Relaxed crystal structures

InSb3S6 (R3m), relaxed in r2SCAN+rVV10:
{"group": "R3m", "cell": {"a": 3.873, "c": 55.101}, "sites": [["Sb", "3a", 0, 0, 0], ["Sb", "3a", 0, 0, 0.1031], ["Sb", "3a", 0, 0, 0.5025], ["In", "3a", 0, 0, 0.6026], ["S", "3a", 0, 0, 0.195], ["S", "3a", 0, 0, 0.3003], ["S", "3a", 0, 0, 0.4103], ["S", "3a", 0, 0, 0.6923], ["S", "3a", 0, 0, 0.8026], ["S", "3a", 0, 0, 0.9142]]}
